Relaxed structures: In0.1875Al0.5625Ga0.25P/GaP0.5Sb0.5 on GaAs(001)

Each layer is strained to the substrate's lattice, and an alloy is one quasirandom cell.

A superlattice of the two layers (Al13Ga30In5P38Sb10), relaxed in r2SCAN:
96
Lattice="7.9917 0 0 0 7.9917 0 0 0 33.8248" pbc="T T T"
In 7.967 4.019 0.527
Al 4.033 0.096 0.633
Al 4.015 3.876 0.645
Al 7.938 7.985 0.564
P 1.987 7.904 1.848
P 5.987 0.021 1.989
P 2.069 4.072 1.968
P 5.921 3.972 2.063
Al 2.026 6.023 3.314
Ga 5.952 6.013 3.344
In 1.995 1.958 3.357
Ga 5.981 1.975 3.388
P 0.001 6.09 4.617
P 3.985 6.003 4.727
P 7.893 1.903 4.757
P 4.078 1.99 4.811
Ga 4.009 4.007 6.11
In 7.978 4.029 6.112
Al 4.008 7.977 6.093
Al 7.969 7.962 6.098
P 2.009 7.986 7.413
P 5.973 7.968 7.438
P 2.097 3.997 7.53
P 5.894 4.004 7.552
Al 2.028 1.965 8.796
Ga 5.954 1.958 8.809
Al 2.034 6.023 8.799
Al 5.956 6.02 8.812
P 7.986 6.086 10.05
P 0.001 1.905 10.077
P 3.986 1.982 10.2
P 4.002 6.009 10.175
Al 4.01 4.014 11.515
In 7.97 4.009 11.509
Al 3.995 7.974 11.523
Al 7.983 7.976 11.483
P 1.988 7.896 12.814
P 5.994 7.991 12.84
P 2.098 4.099 12.898
P 5.891 3.997 12.97
Ga 5.964 1.951 14.236
Ga 5.981 6.043 14.242
In 2.024 1.984 14.278
Al 2.013 6.016 14.276
P 7.872 1.979 15.625
P 4.022 6.039 15.623
P 7.97 6.016 15.585
P 4.115 1.968 15.71
Ga 4.145 4.024 16.933
Ga 7.866 3.991 16.883
Ga 7.958 0.01 16.975
Ga 4.026 7.977 17.047
P 1.969 0.026 18.33
Sb 1.99 3.988 18.384
P 6.029 3.997 18.358
P 6.021 7.986 18.365
Ga 6.013 1.984 19.715
Ga 6.093 5.996 19.665
Ga 1.871 6.171 19.781
Ga 1.995 1.839 19.858
P 4.047 1.914 21.128
P 7.956 1.954 21.129
P 7.941 6.052 21.139
Sb 4.02 6.022 21.234
Ga 7.983 4.001 22.382
Ga 7.875 0.015 22.547
Ga 3.992 3.778 22.553
Ga 4.16 0.165 22.721
Sb 1.969 0.052 24.135
P 6.07 0.082 24.09
Sb 1.936 3.917 24.103
Sb 6.043 3.962 24.1
Ga 6.008 6.181 25.475
Ga 6.145 1.857 25.654
Ga 2.021 5.968 25.658
Ga 1.81 1.993 25.841
P 7.914 1.927 27.225
Sb 4.033 1.97 27.196
Sb 4.074 6.049 27.208
Sb 7.946 6.025 27.192
Ga 7.83 3.828 28.603
Ga 7.986 0.13 28.773
Ga 4.202 3.997 28.776
Ga 3.986 0.027 28.899
Sb 1.962 3.969 30.113
P 1.96 0.075 30.175
P 6.02 0.053 30.152
P 6.076 3.938 30.185
Ga 6.128 6.014 31.403
Ga 1.839 6.147 31.53
Ga 5.998 1.967 31.601
Ga 2.005 1.895 31.699
Sb 4.029 5.988 32.924
P 7.934 6.12 32.912
P 7.97 1.888 32.967
P 4.023 1.978 33.027
